Relaxed structures from a DFT study of CH3CHCHC(CH3)O adsorbed on Si-terminated CoSi2(111)

They can include metastable forms and reference structures, such as a clean host or a free molecule. Learned potentials proposed many of the starting structures, and made any amorphous part.

A slab (C5Co36H8OSi72), relaxed in rev-vdW-DF2 with the first 54 atoms held:
122
Lattice="11.3475 0 0 -5.6737 9.8272 0 0 0 27.5" pbc="T T F"
Si 0 2.184 6
Si 3.783 2.184 6
Si 7.565 2.184 6
Si -1.891 5.46 6
Si 1.891 5.46 6
Si 5.674 5.46 6
Si -3.782 8.735 6
Si 0 8.735 6
Si 3.783 8.735 6
Co 1.891 1.092 6.772
Co 5.674 1.092 6.772
Co 9.456 1.092 6.772
Co 0 4.368 6.772
Co 3.783 4.368 6.772
Co 7.565 4.368 6.772
Co -1.891 7.643 6.772
Co 1.891 7.643 6.772
Co 5.674 7.643 6.772
Si 0 0 7.544
Si 3.783 0 7.544
Si 7.565 0 7.544
Si -1.891 3.276 7.544
Si 1.891 3.276 7.544
Si 5.674 3.276 7.544
Si -3.783 6.552 7.544
Si 0 6.552 7.544
Si 3.783 6.552 7.544
Si 1.891 1.092 9.088
Si 5.674 1.092 9.088
Si 9.456 1.092 9.088
Si 0 4.368 9.088
Si 3.783 4.368 9.088
Si 7.565 4.368 9.088
Si -1.891 7.643 9.088
Si 1.891 7.643 9.088
Si 5.674 7.643 9.088
Co 0 0 9.861
Co 3.783 0 9.861
Co 7.565 0 9.861
Co -1.891 3.276 9.861
Co 1.891 3.276 9.861
Co 5.674 3.276 9.861
Co -3.783 6.552 9.861
Co 0 6.552 9.861
Co 3.783 6.552 9.861
Si 0 2.184 10.633
Si 3.783 2.184 10.633
Si 7.565 2.184 10.633
Si -1.891 5.46 10.633
Si 1.891 5.46 10.633
Si 5.674 5.46 10.633
Si -3.782 8.735 10.633
Si 0 8.735 10.633
Si 3.783 8.735 10.633
Si -1.861 3.262 12.191
Si 1.919 3.258 12.19
Si 5.703 3.258 12.179
Si -3.751 6.535 12.191
Si 0.033 6.537 12.19
Si 3.809 6.539 12.176
Si -5.642 9.811 12.192
Si -1.856 9.809 12.188
Si 1.919 9.808 12.193
Co 0.026 2.171 12.949
Co 3.807 2.16 12.941
Co 7.594 2.167 12.944
Co 1.915 5.444 12.948
Co -1.859 5.452 12.941
Co -3.745 8.723 12.933
Co 0.023 8.719 12.934
Co 5.699 5.446 12.956
Co 3.808 8.722 12.953
Si 3.804 4.351 13.643
Si 1.912 1.079 13.706
Si 5.697 1.084 13.698
Si 9.476 1.081 13.705
Si 0.021 4.358 13.706
Si 7.586 4.354 13.672
Si -1.867 7.635 13.717
Si 1.911 7.632 13.696
Si 5.699 7.633 13.672
Si -3.744 8.731 15.243
Si 0.014 8.728 15.244
Si 0.02 2.173 15.262
Si 3.81 2.155 15.264
Si 7.588 2.169 15.268
Si -1.863 5.465 15.252
Si 1.906 5.478 15.276
Si 5.685 5.456 15.301
Si 3.796 8.726 15.285
Co 3.783 4.346 15.885
Co 7.589 4.361 15.947
Co 5.706 7.665 15.943
Co 1.913 1.072 16.016
Co 5.691 1.087 15.996
Co 9.478 1.088 16.013
Co 0.017 4.37 16.013
Co -1.874 7.642 16.035
Co 1.902 7.648 15.987
Si -1.883 3.281 16.646
Si 1.892 3.259 16.616
Si 3.808 0 16.694
Si 7.565 0.002 16.67
Si 5.692 3.267 16.729
Si 3.822 6.545 16.738
Si 7.56 6.544 16.652
Si 0.014 6.56 16.682
Si -5.658 9.82 16.67
O 5.369 3.566 18.377
H 3.231 5.252 18.743
C 3.88 6.143 18.674
H 7.95 3.976 19.036
C 5.905 4.636 19.065
C 5.247 5.814 19.157
H 2.234 7.499 19.168
H 3.846 8.237 19.309
C 3.273 7.309 19.467
H 5.764 6.607 19.707
C 7.193 4.33 19.756
H 7.586 5.211 20.28
H 7.036 3.519 20.485
H 3.291 7.08 20.545

A slab (C5Co36H8OSi72), relaxed in rev-vdW-DF2 with the first 54 atoms held:
122
Lattice="11.3475 0 0 -5.6737 9.8272 0 0 0 27.5" pbc="T T F"
Si 0 2.184 6
Si 3.783 2.184 6
Si 7.565 2.184 6
Si -1.891 5.46 6
Si 1.891 5.46 6
Si 5.674 5.46 6
Si -3.782 8.735 6
Si 0 8.735 6
Si 3.783 8.735 6
Co 1.891 1.092 6.772
Co 5.674 1.092 6.772
Co 9.456 1.092 6.772
Co 0 4.368 6.772
Co 3.783 4.368 6.772
Co 7.565 4.368 6.772
Co -1.891 7.643 6.772
Co 1.891 7.643 6.772
Co 5.674 7.643 6.772
Si 0 0 7.544
Si 3.783 0 7.544
Si 7.565 0 7.544
Si -1.891 3.276 7.544
Si 1.891 3.276 7.544
Si 5.674 3.276 7.544
Si -3.783 6.552 7.544
Si 0 6.552 7.544
Si 3.783 6.552 7.544
Si 1.891 1.092 9.088
Si 5.674 1.092 9.088
Si 9.456 1.092 9.088
Si 0 4.368 9.088
Si 3.783 4.368 9.088
Si 7.565 4.368 9.088
Si -1.891 7.643 9.088
Si 1.891 7.643 9.088
Si 5.674 7.643 9.088
Co 0 0 9.861
Co 3.783 0 9.861
Co 7.565 0 9.861
Co -1.891 3.276 9.861
Co 1.891 3.276 9.861
Co 5.674 3.276 9.861
Co -3.783 6.552 9.861
Co 0 6.552 9.861
Co 3.783 6.552 9.861
Si 0 2.184 10.633
Si 3.783 2.184 10.633
Si 7.565 2.184 10.633
Si -1.891 5.46 10.633
Si 1.891 5.46 10.633
Si 5.674 5.46 10.633
Si -3.782 8.735 10.633
Si 0 8.735 10.633
Si 3.783 8.735 10.633
Si -1.867 3.265 12.183
Si 1.92 3.264 12.182
Si 5.696 3.293 12.194
Si -3.766 6.546 12.178
Si 0.028 6.54 12.184
Si 3.816 6.543 12.188
Si -5.647 9.808 12.194
Si -1.885 9.796 12.193
Si 1.935 9.798 12.192
Co 0.025 2.182 12.924
Co 3.806 2.166 12.922
Co 7.584 2.165 12.918
Co 1.916 5.449 12.935
Co -1.867 5.452 12.931
Co 0.029 8.72 12.919
Co 5.697 5.487 13.015
Co -3.784 8.712 12.983
Co 3.828 8.711 12.972
Si 1.907 1.084 13.698
Si 5.688 1.076 13.678
Si 9.479 1.082 13.68
Si 0.019 4.365 13.689
Si 3.799 4.358 13.676
Si 7.588 4.357 13.654
Si -1.874 7.632 13.687
Si 1.917 7.628 13.696
Si 5.688 7.648 13.841
Si 0.016 2.211 15.214
Si 3.798 2.163 15.226
Si 7.565 2.156 15.217
Si -1.86 5.441 15.239
Si 1.888 5.439 15.247
Si 0.017 8.71 15.222
Si -3.781 8.712 15.311
Si 3.805 8.706 15.304
Si 5.683 5.533 15.362
Co 7.573 4.329 15.913
Co 1.916 1.097 16.004
Co 5.677 1.062 15.982
Co 9.451 1.093 15.971
Co 3.79 4.346 15.951
Co 0.007 4.361 16.006
Co -1.872 7.632 15.976
Co 1.915 7.619 15.991
Co 5.663 7.738 16.317
Si 0.007 0.155 16.603
Si 5.671 3.24 16.601
Si 9.455 3.264 16.643
Si 1.876 9.818 16.626
Si 1.904 3.277 16.667
Si -3.691 6.477 16.697
Si 0.011 6.554 16.671
Si -1.876 9.813 16.664
Si 3.723 6.455 16.787
C 6.307 7.558 18.445
C 7.162 6.333 18.544
O 4.115 6.487 18.459
C 4.907 7.628 18.522
H 6.535 5.434 18.642
H -4.519 8.49 18.698
H 3.28 9.046 18.714
C 4.222 8.767 19.212
H 4.858 9.658 19.301
H -2.439 5.507 19.522
H -2.46 7.283 19.469
C -3.091 6.391 19.598
H 3.962 8.409 20.223
H -3.521 6.414 20.613

A slab (C5Co36H8OSi72), relaxed in rev-vdW-DF2 with the first 54 atoms held:
122
Lattice="11.3475 0 0 -5.6737 9.8272 0 0 0 27.5" pbc="T T F"
Si 0 2.184 6
Si 3.783 2.184 6
Si 7.565 2.184 6
Si -1.891 5.46 6
Si 1.891 5.46 6
Si 5.674 5.46 6
Si -3.782 8.735 6
Si 0 8.735 6
Si 3.783 8.735 6
Co 1.891 1.092 6.772
Co 5.674 1.092 6.772
Co 9.456 1.092 6.772
Co 0 4.368 6.772
Co 3.783 4.368 6.772
Co 7.565 4.368 6.772
Co -1.891 7.643 6.772
Co 1.891 7.643 6.772
Co 5.674 7.643 6.772
Si 0 0 7.544
Si 3.783 0 7.544
Si 7.565 0 7.544
Si -1.891 3.276 7.544
Si 1.891 3.276 7.544
Si 5.674 3.276 7.544
Si -3.783 6.552 7.544
Si 0 6.552 7.544
Si 3.783 6.552 7.544
Si 1.891 1.092 9.088
Si 5.674 1.092 9.088
Si 9.456 1.092 9.088
Si 0 4.368 9.088
Si 3.783 4.368 9.088
Si 7.565 4.368 9.088
Si -1.891 7.643 9.088
Si 1.891 7.643 9.088
Si 5.674 7.643 9.088
Co 0 0 9.861
Co 3.783 0 9.861
Co 7.565 0 9.861
Co -1.891 3.276 9.861
Co 1.891 3.276 9.861
Co 5.674 3.276 9.861
Co -3.783 6.552 9.861
Co 0 6.552 9.861
Co 3.783 6.552 9.861
Si 0 2.184 10.633
Si 3.783 2.184 10.633
Si 7.565 2.184 10.633
Si -1.891 5.46 10.633
Si 1.891 5.46 10.633
Si 5.674 5.46 10.633
Si -3.782 8.735 10.633
Si 0 8.735 10.633
Si 3.783 8.735 10.633
Si -1.862 3.257 12.179
Si 1.922 3.262 12.191
Si 5.702 3.258 12.19
Si -3.756 6.539 12.176
Si 0.031 6.535 12.191
Si 3.815 6.537 12.19
Si -5.646 9.808 12.193
Si -1.86 9.811 12.192
Si 1.927 9.809 12.188
Co 0.029 2.167 12.944
Co 3.809 2.171 12.949
Co 7.589 2.16 12.941
Co 5.697 5.444 12.948
Co 1.924 5.451 12.941
Co 0.037 8.723 12.933
Co 3.806 8.719 12.934
Co -1.866 5.446 12.956
Co -3.757 8.722 12.953
Si 7.587 4.35 13.643
Si 1.911 1.081 13.705
Si 5.695 1.079 13.706
Si 9.479 1.083 13.698
Si 0.021 4.354 13.672
Si 3.804 4.358 13.706
Si -1.866 7.633 13.672
Si 1.915 7.634 13.717
Si 5.693 7.632 13.696
Si 0.038 8.73 15.243
Si 3.796 8.727 15.244
Si 0.022 2.169 15.268
Si 3.802 2.173 15.262
Si 7.592 2.155 15.263
Si -1.88 5.455 15.301
Si 1.919 5.465 15.252
Si 5.689 5.477 15.276
Si -3.77 8.726 15.285
Co 7.566 4.344 15.884
Co 0.024 4.361 15.947
Co -1.86 7.665 15.944
Co 1.913 1.087 16.013
Co 5.695 1.071 16.016
Co 9.473 1.087 15.997
Co 3.799 4.369 16.013
Co 1.908 7.642 16.035
Co 5.684 7.648 15.987
Si 1.899 3.281 16.645
Si 5.674 3.258 16.616
Si 0 0.001 16.67
Si 7.59 -0.001 16.694
Si -1.873 3.266 16.729
Si -3.744 6.545 16.737
Si -0.005 6.543 16.652
Si 3.796 6.56 16.682
Si -1.876 9.82 16.67
O 9.154 3.566 18.378
H 7.015 5.244 18.738
C 7.66 6.138 18.673
H 0.388 3.983 19.035
C -1.659 4.637 19.065
C -2.32 5.814 19.157
H 6.005 7.484 19.166
H -3.735 8.23 19.315
C 7.044 7.298 19.468
H -1.805 6.608 19.707
C -0.37 4.336 19.755
H 0.021 5.219 20.278
H -0.524 3.525 20.486
H 7.06 7.066 20.546

A slab (C5Co36H8OSi72), relaxed in rev-vdW-DF2 with the first 54 atoms held:
122
Lattice="11.3475 0 0 -5.6737 9.8272 0 0 0 27.5" pbc="T T F"
Si 0 2.184 6
Si 3.783 2.184 6
Si 7.565 2.184 6
Si -1.891 5.46 6
Si 1.891 5.46 6
Si 5.674 5.46 6
Si -3.782 8.735 6
Si 0 8.735 6
Si 3.783 8.735 6
Co 1.891 1.092 6.772
Co 5.674 1.092 6.772
Co 9.456 1.092 6.772
Co 0 4.368 6.772
Co 3.783 4.368 6.772
Co 7.565 4.368 6.772
Co -1.891 7.643 6.772
Co 1.891 7.643 6.772
Co 5.674 7.643 6.772
Si 0 0 7.544
Si 3.783 0 7.544
Si 7.565 0 7.544
Si -1.891 3.276 7.544
Si 1.891 3.276 7.544
Si 5.674 3.276 7.544
Si -3.783 6.552 7.544
Si 0 6.552 7.544
Si 3.783 6.552 7.544
Si 1.891 1.092 9.088
Si 5.674 1.092 9.088
Si 9.456 1.092 9.088
Si 0 4.368 9.088
Si 3.783 4.368 9.088
Si 7.565 4.368 9.088
Si -1.891 7.643 9.088
Si 1.891 7.643 9.088
Si 5.674 7.643 9.088
Co 0 0 9.861
Co 3.783 0 9.861
Co 7.565 0 9.861
Co -1.891 3.276 9.861
Co 1.891 3.276 9.861
Co 5.674 3.276 9.861
Co -3.783 6.552 9.861
Co 0 6.552 9.861
Co 3.783 6.552 9.861
Si 0 2.184 10.633
Si 3.783 2.184 10.633
Si 7.565 2.184 10.633
Si -1.891 5.46 10.633
Si 1.891 5.46 10.633
Si 5.674 5.46 10.633
Si -3.782 8.735 10.633
Si 0 8.735 10.633
Si 3.783 8.735 10.633
Si -1.865 3.28 12.195
Si 1.919 3.26 12.186
Si 5.697 3.261 12.185
Si -3.75 6.54 12.179
Si 0.016 6.535 12.182
Si 3.809 6.544 12.18
Si -5.617 9.812 12.192
Si -1.867 9.806 12.194
Si 1.888 9.807 12.19
Co 0.031 2.174 12.936
Co 3.806 2.17 12.938
Co 7.582 2.166 12.927
Co 1.919 5.445 12.931
Co 5.694 5.447 12.932
Co 3.807 8.743 12.905
Co -1.869 5.468 12.98
Co -3.732 8.708 12.989
Co -0.006 8.705 12.977
Si 1.912 7.633 13.649
Si 1.914 1.08 13.711
Si 5.688 1.076 13.708
Si 9.476 1.096 13.684
Si 0.021 4.368 13.696
Si 3.802 4.353 13.692
Si 7.58 4.36 13.682
Si 5.688 7.635 13.655
Si -1.872 7.623 13.827
Si 0.026 2.19 15.247
Si 3.799 2.181 15.244
Si 7.572 2.18 15.235
Si 1.938 5.445 15.237
Si 5.657 5.448 15.236
Si 3.802 8.779 15.198
Si -1.888 5.472 15.305
Si -3.739 8.684 15.32
Si -0.003 8.69 15.307
Co 1.953 7.662 15.911
Co 5.64 7.665 15.922
Co 1.905 1.074 16.016
Co 5.688 1.071 16.012
Co 9.47 1.116 15.991
Co 3.797 4.346 16.008
Co 0.028 4.381 15.99
Co 7.555 4.362 15.963
Co -1.847 7.593 16.28
Si 3.793 0.042 16.64
Si 7.6 0.009 16.636
Si 11.332 0.012 16.644
Si -1.887 3.289 16.642
Si 3.79 6.552 16.632
Si 1.897 3.268 16.685
Si 5.686 3.26 16.675
Si 0.189 6.532 16.734
Si 7.416 6.52 16.706
H -1.877 5.639 18.184
C -2.163 6.694 18.318
O 0.163 6.991 18.417
C -3.621 6.871 18.576
C -1.075 7.512 18.648
H -3.892 7.928 18.734
H -0.407 9.487 19.195
H 7.38 4.9 19.424
C -1.089 8.7 19.55
C 7.112 5.949 19.619
H 6.014 6.025 19.605
H -2.098 9.112 19.676
H -0.717 8.36 20.533
H 7.462 6.21 20.632

A slab (C5Co36H8OSi72), relaxed in rev-vdW-DF2 with the first 54 atoms held:
122
Lattice="11.3475 0 0 -5.6737 9.8272 0 0 0 27.5" pbc="T T F"
Si 0 2.184 6
Si 3.783 2.184 6
Si 7.565 2.184 6
Si -1.891 5.46 6
Si 1.891 5.46 6
Si 5.674 5.46 6
Si -3.782 8.735 6
Si 0 8.735 6
Si 3.783 8.735 6
Co 1.891 1.092 6.772
Co 5.674 1.092 6.772
Co 9.456 1.092 6.772
Co 0 4.368 6.772
Co 3.783 4.368 6.772
Co 7.565 4.368 6.772
Co -1.891 7.643 6.772
Co 1.891 7.643 6.772
Co 5.674 7.643 6.772
Si 0 0 7.544
Si 3.783 0 7.544
Si 7.565 0 7.544
Si -1.891 3.276 7.544
Si 1.891 3.276 7.544
Si 5.674 3.276 7.544
Si -3.783 6.552 7.544
Si 0 6.552 7.544
Si 3.783 6.552 7.544
Si 1.891 1.092 9.088
Si 5.674 1.092 9.088
Si 9.456 1.092 9.088
Si 0 4.368 9.088
Si 3.783 4.368 9.088
Si 7.565 4.368 9.088
Si -1.891 7.643 9.088
Si 1.891 7.643 9.088
Si 5.674 7.643 9.088
Co 0 0 9.861
Co 3.783 0 9.861
Co 7.565 0 9.861
Co -1.891 3.276 9.861
Co 1.891 3.276 9.861
Co 5.674 3.276 9.861
Co -3.783 6.552 9.861
Co 0 6.552 9.861
Co 3.783 6.552 9.861
Si 0 2.184 10.633
Si 3.783 2.184 10.633
Si 7.565 2.184 10.633
Si -1.891 5.46 10.633
Si 1.891 5.46 10.633
Si 5.674 5.46 10.633
Si -3.782 8.735 10.633
Si 0 8.735 10.633
Si 3.783 8.735 10.633
Si -1.863 3.26 12.193
Si 1.909 3.253 12.175
Si 5.707 3.257 12.188
Si -3.75 6.54 12.191
Si 0.026 6.535 12.189
Si 3.812 6.543 12.173
Si -5.645 9.811 12.195
Si -1.868 9.803 12.187
Si 1.922 9.812 12.194
Co 3.805 2.153 12.933
Co -1.866 5.446 12.941
Co 1.911 5.445 12.947
Co 5.709 5.45 12.947
Co -3.757 8.723 12.937
Co 0.019 8.724 12.934
Co 0.02 2.167 12.957
Co 7.591 2.17 12.952
Co 3.81 8.723 12.961
Si 3.8 4.351 13.585
Si 1.908 1.084 13.703
Si 5.694 1.079 13.702
Si 9.477 1.081 13.717
Si 0.023 4.357 13.699
Si 7.592 4.358 13.708
Si -1.873 7.632 13.707
Si 1.908 7.632 13.674
Si 5.695 7.634 13.704
Si -3.764 8.733 15.245
Si 0.006 8.735 15.244
Si 3.795 2.148 15.258
Si 0.022 2.174 15.286
Si 7.596 2.172 15.266
Si -1.866 5.456 15.254
Si 1.923 5.458 15.29
Si 5.724 5.478 15.275
Si 3.811 8.717 15.298
Co 3.834 4.341 15.803
Co 1.895 7.655 15.946
Co 1.908 1.098 16.006
Co 5.692 1.081 16.012
Co 9.474 1.084 16.026
Co 0.03 4.356 15.991
Co 7.603 4.364 16.019
Co -1.881 7.643 16.013
Co 5.703 7.643 16.004
Si 5.691 3.279 16.599
Si 0.007 6.553 16.642
Si -1.862 3.281 16.68
Si 3.789 6.508 16.726
Si -3.765 6.556 16.689
Si -5.645 9.821 16.684
Si -1.886 9.816 16.676
Si 1.895 9.818 16.67
Si 1.947 3.318 16.76
O 2.185 3.556 18.421
H 2.343 6.144 18.631
C 3.446 6.208 18.648
H 4.038 1.676 19.048
C 3.376 3.717 19.094
H 3.476 8.354 19.073
C 3.991 4.924 19.16
C 3.892 7.417 19.475
H 4.989 7.512 19.478
H 4.94 4.964 19.703
C 3.852 2.481 19.781
H 4.775 2.666 20.344
H 3.074 2.113 20.469
H 3.553 7.312 20.518
